Relaxed structures: Cmcm NiB(010) on P-3m1 Ba5Ta4O15(0001)

10 cells of NiB(010) on 3 of Ba5Ta4O15(0001), with [100] along [11-20]; the film is strained by +1.5% and −0.6% in the plane and +0.0% along its normal. The learned potential PET-MAD placed the film on the substrate, for up to three pairs of terminations. DFT then relaxed up to 6 Å on each side of the interface, with the rest of the substrate held and the rest of the film rigid, and the same atoms of each slab alone.

The interface (60 B, 30 Ba, 60 Ni, 90 O and 24 Ta atoms), relaxed in r2SCAN+rVV10:
264
Lattice="5.779 0 0 -2.8895 15.0143 0 0 0 48" pbc="T T F"
Ba 0.001 3.341 7.155
Ba 2.891 8.345 7.155
Ba 0.001 13.35 7.155
O 1.406 0.821 7.467
O 4.361 0.809 7.471
O 2.891 3.374 7.473
O 1.471 5.813 7.471
O 4.295 5.826 7.467
O 0.001 8.378 7.473
O -1.418 10.818 7.471
O 1.406 10.831 7.467
O 2.891 13.383 7.473
Ta 5.777 0.002 8.316
Ta 2.888 5.006 8.316
Ta -0.002 10.011 8.316
Ba 2.888 1.669 9.484
Ba -0.002 6.674 9.484
Ba 2.888 11.678 9.484
O -0.001 1.703 9.787
O 1.416 4.152 9.787
O 4.365 4.154 9.784
O 2.888 6.708 9.787
O -1.474 9.156 9.787
O 1.476 9.159 9.784
O -0.001 11.712 9.787
O -1.414 14.163 9.784
O 1.416 14.161 9.787
Ta 0 3.337 10.831
Ta 2.889 8.342 10.831
Ta 0 13.347 10.831
Ba 0 0 12.055
O 2.889 0 12.055
O 1.445 2.502 12.055
O 4.334 2.502 12.055
O 0 5.005 12.055
Ba 2.889 5.005 12.055
O -1.445 7.507 12.055
O 1.445 7.507 12.055
Ba 0 10.009 12.055
O 2.889 10.009 12.055
O -1.445 12.512 12.055
O 1.445 12.512 12.055
Ta 2.889 1.668 13.278
Ta 0 6.673 13.278
Ta 2.889 11.678 13.278
O 1.459 0.842 14.307
O 4.32 0.842 14.307
O 2.889 3.32 14.307
O 1.431 5.847 14.307
O 4.348 5.847 14.307
O 0 8.325 14.307
O -1.459 10.852 14.307
O 1.459 10.852 14.307
O 2.889 13.33 14.307
Ba 0 3.337 14.552
Ba 2.889 8.341 14.552
Ba 0 13.346 14.552
Ta 0 0 15.756
Ta 2.889 5.005 15.756
Ta 0 10.009 15.756
O 0 1.644 16.612
O 1.466 4.183 16.612
O 4.313 4.183 16.612
O 2.889 6.649 16.612
O -1.424 9.187 16.612
O 1.424 9.187 16.612
O 0 11.654 16.612
O -1.466 14.192 16.612
O 1.466 14.192 16.612
Ba 2.889 1.668 17.141
Ba 0 6.673 17.141
Ba 2.889 11.678 17.141
Ba 0 3.337 18.751
Ba 2.889 8.341 18.751
Ba 0 13.346 18.751
O 1.424 0.822 19.28
O 4.355 0.822 19.28
O 2.89 3.361 19.28
O 1.466 5.827 19.28
O 4.313 5.827 19.28
O 0 8.365 19.28
O -1.424 10.832 19.28
O 1.424 10.832 19.28
O 2.889 13.37 19.28
Ta 0 0 20.136
Ta 2.889 5.005 20.136
Ta 0 10.009 20.136
Ba 2.889 1.668 21.34
Ba 0 6.673 21.34
Ba 2.889 11.678 21.34
O 0 1.685 21.585
O 1.431 4.162 21.585
O 4.348 4.162 21.585
O 2.89 6.689 21.585
O -1.459 9.167 21.585
O 1.459 9.167 21.585
O 0 11.694 21.585
O -1.431 14.172 21.585
O 1.431 14.172 21.585
Ta 0 3.337 22.613
Ta 2.889 8.341 22.613
Ta 0 13.346 22.613
Ba 0 0 23.837
O 2.889 0 23.837
O 1.445 2.502 23.837
O 4.334 2.502 23.837
O 0 5.005 23.837
Ba 2.889 5.005 23.837
O -1.445 7.507 23.837
O 1.445 7.507 23.837
Ba 0 10.009 23.837
O 2.889 10.009 23.837
O -1.445 12.512 23.837
O 1.445 12.512 23.837
Ta 2.888 1.665 25.048
Ta 0.001 6.671 25.053
Ta 2.888 11.672 25.055
O 1.487 0.817 26.087
O 4.32 0.869 26.096
O 2.859 3.304 26.1
O 4.382 5.822 26.096
O 1.434 5.881 26.097
O -0.028 8.304 26.133
O 1.492 10.819 26.107
O -1.464 10.874 26.115
O 2.855 13.306 26.116
Ba 0 3.338 26.391
Ba 2.892 8.341 26.424
Ba -0.001 13.352 26.408
Ta 5.775 0.01 27.571
Ta 2.893 4.99 27.57
Ta 0.002 10.006 27.599
O 0.131 1.649 28.379
O 4.235 4.077 28.431
O 1.42 4.297 28.422
O 3.024 6.628 28.398
O 0.127 11.652 28.399
O -1.533 14.133 28.432
O 1.352 9.12 28.491
O -1.457 9.316 28.492
O 1.423 14.338 28.455
Ba 2.876 1.662 28.664
Ba 0.003 6.659 28.668
Ba 2.892 11.686 28.668
Ni -1.548 9.11 31.523
Ni 1.339 9.107 31.524
Ni 1.347 0.069 31.58
Ni 4.222 0.062 31.579
Ni 1.346 3.122 31.585
Ni 4.222 3.13 31.589
Ni 1.337 6.093 31.646
Ni 4.227 6.095 31.631
Ni -1.551 12.115 31.648
Ni 1.338 12.115 31.633
B -0.108 1.597 31.982
B 2.786 1.597 31.971
B -0.105 4.607 32.013
B 2.782 4.606 32.016
B -0.106 7.6 31.979
B 2.783 7.6 31.992
B -0.106 10.611 31.993
B 2.784 10.612 31.984
B -0.107 13.603 32.018
B 2.785 13.602 32.009
B 2.784 0.107 33.01
B 5.674 0.103 32.997
B -0.105 3.091 33
B 2.783 3.088 33.014
B -0.11 6.112 33.045
B 2.787 6.111 33.039
B -0.105 9.103 32.973
B 2.785 9.106 32.972
B -0.102 12.099 33.042
B 2.779 12.099 33.047
Ni 1.34 1.597 33.628
Ni 4.229 1.597 33.627
Ni 1.339 4.595 33.644
Ni 4.229 4.598 33.643
Ni 1.338 7.619 33.63
Ni 4.23 7.617 33.628
Ni -1.551 10.591 33.631
Ni 1.34 10.593 33.629
Ni -1.551 13.616 33.643
Ni 1.341 13.613 33.642
Ni 2.785 0.098 35.113
Ni 5.674 0.099 35.111
Ni -0.105 3.096 35.112
Ni 2.785 3.097 35.114
Ni -0.105 6.105 35.119
Ni 2.784 6.106 35.117
Ni -0.105 9.105 35.107
Ni 2.784 9.105 35.106
Ni -0.105 12.105 35.117
Ni 2.784 12.105 35.119
B 1.339 1.598 35.687
B 4.229 1.597 35.687
B 1.339 4.6 35.693
B 4.228 4.6 35.693
B 1.339 7.607 35.688
B 4.229 7.607 35.688
B -1.55 10.602 35.688
B 1.339 10.603 35.688
B -1.551 13.61 35.693
B 1.339 13.61 35.692
B 1.34 0.096 36.685
B 4.229 0.096 36.685
B 1.34 3.099 36.685
B 4.23 3.099 36.685
B 1.34 6.102 36.685
B 4.229 6.102 36.685
B -1.55 9.105 36.685
B 1.34 9.105 36.685
B -1.549 12.108 36.685
B 1.34 12.108 36.685
Ni -0.107 1.597 37.247
Ni 2.783 1.597 37.247
Ni -0.107 4.6 37.247
Ni 2.783 4.6 37.247
Ni -0.107 7.603 37.247
Ni 2.783 7.603 37.247
Ni -0.107 10.606 37.247
Ni 2.782 10.606 37.247
Ni -0.107 13.609 37.247
Ni 2.783 13.609 37.247
Ni 1.339 0.096 38.734
Ni 4.228 0.096 38.734
Ni 1.339 3.099 38.734
Ni 4.228 3.099 38.734
Ni 1.339 6.102 38.734
Ni 4.228 6.102 38.734
Ni -1.551 9.105 38.734
Ni 1.339 9.105 38.734
Ni -1.551 12.108 38.734
Ni 1.339 12.108 38.734
B -0.103 1.599 39.344
B 2.786 1.599 39.344
B -0.104 4.601 39.344
B 2.786 4.601 39.344
B -0.104 7.604 39.344
B 2.786 7.604 39.344
B -0.104 10.607 39.344
B 2.786 10.607 39.344
B -0.104 13.61 39.344
B 2.786 13.61 39.344
B 2.785 0.097 40.362
B 5.675 0.097 40.362
B -0.104 3.1 40.362
B 2.785 3.1 40.362
B -0.104 6.103 40.362
B 2.785 6.103 40.362
B -0.104 9.106 40.362
B 2.785 9.106 40.362
B -0.104 12.109 40.362
B 2.785 12.109 40.362
Ni 1.342 1.599 40.774
Ni 4.232 1.599 40.774
Ni 1.342 4.602 40.774
Ni 4.232 4.602 40.774
Ni 1.342 7.605 40.774
Ni 4.232 7.605 40.774
Ni -1.547 10.607 40.774
Ni 1.342 10.607 40.774
Ni -1.547 13.61 40.774
Ni 1.342 13.61 40.774

The strained slab of Cmcm NiB(010) alone (60 B and 60 Ni atoms), relaxed in r2SCAN+rVV10:
120
Lattice="5.779 0 0 -2.8895 15.0143 0 0 0 22.4" pbc="T T F"
Ni 1.351 0.095 6.615
Ni 4.24 0.095 6.615
Ni 1.351 3.097 6.615
Ni 4.24 3.097 6.615
Ni 1.351 6.1 6.615
Ni 4.24 6.1 6.615
Ni -1.539 9.103 6.615
Ni 1.351 9.103 6.615
Ni -1.539 12.106 6.615
Ni 1.351 12.106 6.615
B -0.094 1.596 7.004
B 2.796 1.596 7.004
B -0.094 4.599 7.004
B 2.796 4.599 7.004
B -0.094 7.601 7.004
B 2.796 7.601 7.004
B -0.094 10.604 7.004
B 2.796 10.604 7.004
B -0.094 13.607 7.004
B 2.796 13.607 7.004
B 2.796 0.094 8.027
B 5.685 0.094 8.027
B -0.094 3.097 8.027
B 2.796 3.097 8.027
B -0.094 6.1 8.027
B 2.796 6.1 8.027
B -0.094 9.103 8.027
B 2.796 9.103 8.027
B -0.094 12.106 8.027
B 2.796 12.106 8.027
Ni 1.351 1.596 8.649
Ni 4.241 1.596 8.649
Ni 1.351 4.598 8.649
Ni 4.241 4.598 8.649
Ni 1.351 7.601 8.649
Ni 4.241 7.601 8.649
Ni -1.538 10.604 8.649
Ni 1.351 10.604 8.649
Ni -1.538 13.607 8.649
Ni 1.351 13.607 8.649
Ni 2.796 0.094 10.124
Ni 5.686 0.094 10.124
Ni -0.093 3.097 10.124
Ni 2.796 3.097 10.124
Ni -0.093 6.1 10.124
Ni 2.796 6.1 10.124
Ni -0.093 9.103 10.124
Ni 2.796 9.103 10.124
Ni -0.093 12.105 10.124
Ni 2.796 12.105 10.124
B 1.351 1.595 10.701
B 4.24 1.595 10.701
B 1.351 4.598 10.701
B 4.24 4.598 10.701
B 1.351 7.601 10.701
B 4.24 7.601 10.701
B -1.539 10.604 10.701
B 1.351 10.604 10.701
B -1.539 13.607 10.701
B 1.351 13.607 10.701
B 1.352 0.094 11.696
B 4.241 0.094 11.696
B 1.352 3.097 11.696
B 4.241 3.097 11.696
B 1.352 6.1 11.696
B 4.241 6.1 11.696
B -1.538 9.102 11.696
B 1.352 9.102 11.696
B -1.538 12.105 11.696
B 1.352 12.105 11.696
Ni -0.095 1.595 12.258
Ni 2.794 1.595 12.258
Ni -0.095 4.598 12.258
Ni 2.794 4.598 12.258
Ni -0.095 7.601 12.258
Ni 2.794 7.601 12.258
Ni -0.095 10.604 12.258
Ni 2.794 10.604 12.258
Ni -0.095 13.607 12.258
Ni 2.794 13.607 12.258
Ni 1.35 0.094 13.745
Ni 4.24 0.094 13.745
Ni 1.35 3.097 13.745
Ni 4.24 3.097 13.745
Ni 1.35 6.1 13.745
Ni 4.24 6.1 13.745
Ni -1.539 9.102 13.745
Ni 1.35 9.102 13.745
Ni -1.539 12.105 13.745
Ni 1.35 12.105 13.745
B -0.092 1.596 14.354
B 2.798 1.596 14.354
B -0.092 4.599 14.354
B 2.798 4.599 14.354
B -0.092 7.602 14.354
B 2.798 7.602 14.354
B -0.092 10.605 14.354
B 2.798 10.605 14.354
B -0.092 13.608 14.354
B 2.798 13.608 14.354
B 2.797 0.095 15.373
B 5.686 0.095 15.373
B -0.093 3.098 15.373
B 2.797 3.098 15.373
B -0.093 6.101 15.373
B 2.797 6.101 15.373
B -0.092 9.104 15.373
B 2.797 9.104 15.373
B -0.093 12.106 15.373
B 2.797 12.106 15.373
Ni 1.354 1.597 15.785
Ni 4.243 1.597 15.785
Ni 1.354 4.599 15.785
Ni 4.243 4.599 15.785
Ni 1.354 7.602 15.785
Ni 4.243 7.602 15.785
Ni -1.536 10.605 15.785
Ni 1.354 10.605 15.785
Ni -1.536 13.608 15.785
Ni 1.354 13.608 15.785
